Relaxed surfaces of ZrZn3 (P63/mmc)

Miller indices refer to the conventional cell with roughly a = 5.9 Å, c = 4.3 Å. A slab's termination, or an adsorbate's site, needn't be the most stable one. Unless it was free, the lattice is the bulk crystal's, which may come from another functional.

A (10-10) slab (12 Zn and 4 Zr atoms), relaxed in RPBE:
16
Lattice="4.4317 0 0 0 5.9486 0 0 0 23.67" pbc="T T F"
Zn 1.108 1.406 7.457
Zn 1.108 4.543 7.457
Zn 3.324 2.974 7.93
Zr 3.324 0 8.546
Zr 1.108 2.974 9.85
Zn 1.108 0 10.307
Zn 3.324 1.534 11.048
Zn 3.324 4.415 11.048
Zn 1.108 1.534 12.622
Zn 1.108 4.415 12.622
Zn 3.324 0 13.363
Zr 3.324 2.974 13.82
Zr 1.108 0 15.124
Zn 1.108 2.974 15.74
Zn 3.324 1.406 16.213
Zn 3.324 4.543 16.213

A (10-10) slab with N added as an adsorbate (1 N, 24 Zn and 8 Zr atoms), relaxed in RPBE with the first 20 atoms held:
33
Lattice="4.4317 5.9486 0 -4.4317 5.9486 0 0 0 23.67" pbc="T T F"
Zn -3.324 4.543 6.207
Zn 1.108 4.543 6.207
Zn -3.324 7.354 6.207
Zn 1.108 7.354 6.207
Zn -1.108 2.974 6.68
Zn -1.108 8.923 6.68
Zr -1.108 5.949 7.296
Zr 3.324 5.949 7.296
Zr 1.108 2.974 8.6
Zr 1.108 8.923 8.6
Zn -3.324 5.949 9.057
Zn 1.108 5.949 9.057
Zn -1.108 1.534 9.798
Zn -1.108 4.415 9.798
Zn -1.108 7.482 9.798
Zn -1.108 10.363 9.798
Zn 1.108 1.534 11.372
Zn 1.108 4.415 11.372
Zn 1.108 7.482 11.372
Zn 1.108 10.363 11.372
Zn -1.108 5.949 11.886
Zn 3.323 5.949 12.228
Zr -1.108 3.031 12.487
Zr -1.108 8.867 12.488
Zr -2.858 5.952 14.038
Zr 0.639 5.952 14.039
Zn 1.107 2.977 14.338
Zn 1.107 8.926 14.338
Zn 3.322 4.684 14.801
Zn 3.322 7.219 14.802
Zn -1.109 3.942 15.177
N -1.11 5.952 15.211
Zn -1.109 7.962 15.18

A (10-10) slab with N added as an adsorbate (1 N, 24 Zn and 8 Zr atoms), relaxed in RPBE with the first 20 atoms held:
33
Lattice="4.4317 5.9486 0 -4.4317 5.9486 0 0 0 23.67" pbc="T T F"
Zn -3.324 4.543 6.207
Zn 1.108 4.543 6.207
Zn -3.324 7.354 6.207
Zn 1.108 7.354 6.207
Zn -1.108 2.974 6.68
Zn -1.108 8.923 6.68
Zr -1.108 5.949 7.296
Zr 3.324 5.949 7.296
Zr 1.108 2.974 8.6
Zr 1.108 8.923 8.6
Zn -3.324 5.949 9.057
Zn 1.108 5.949 9.057
Zn -1.108 1.534 9.798
Zn -1.108 4.415 9.798
Zn -1.108 7.482 9.798
Zn -1.108 10.363 9.798
Zn 1.108 1.534 11.372
Zn 1.108 4.415 11.372
Zn 1.108 7.482 11.372
Zn 1.108 10.363 11.372
Zn -1.062 5.893 12.085
Zn 3.39 5.945 12.097
Zr -1.098 2.989 12.56
Zr -1.245 8.837 12.893
Zr 1.248 6.023 13.852
Zr -3.244 6.253 13.957
N -2.167 7.865 14.472
Zn 1.138 9.14 14.589
Zn 1.009 3.396 14.803
Zn -1.102 4.661 14.973
Zn -1.194 1.616 15.068
Zn 3.422 4.847 15.177
Zn -0.553 7.19 15.482

A (10-10) slab (24 Zn and 8 Zr atoms), relaxed in RPBE with the first 20 atoms held:
32
Lattice="4.4317 5.9486 0 -4.4317 5.9486 0 0 0 23.67" pbc="T T F"
Zn -3.324 4.543 6.207
Zn 1.108 4.543 6.207
Zn -3.324 7.354 6.207
Zn 1.108 7.354 6.207
Zn -1.108 2.974 6.68
Zn -1.108 8.923 6.68
Zr -1.108 5.949 7.296
Zr 3.324 5.949 7.296
Zr 1.108 2.974 8.6
Zr 1.108 8.923 8.6
Zn -3.324 5.949 9.057
Zn 1.108 5.949 9.057
Zn -1.108 1.534 9.798
Zn -1.108 4.415 9.798
Zn -1.108 7.482 9.798
Zn -1.108 10.363 9.798
Zn 1.108 1.534 11.372
Zn 1.108 4.415 11.372
Zn 1.108 7.482 11.372
Zn 1.108 10.363 11.372
Zn -1.108 5.949 12.116
Zn 3.323 5.949 12.109
Zr -1.108 2.974 12.575
Zr -1.108 8.924 12.575
Zr -3.332 5.945 13.873
Zr 1.113 5.945 13.874
Zn 1.107 2.972 14.499
Zn 1.107 8.921 14.499
Zn 3.322 4.543 14.971
Zn -1.109 4.551 14.969
Zn -1.109 7.341 14.966
Zn 3.322 7.349 14.969
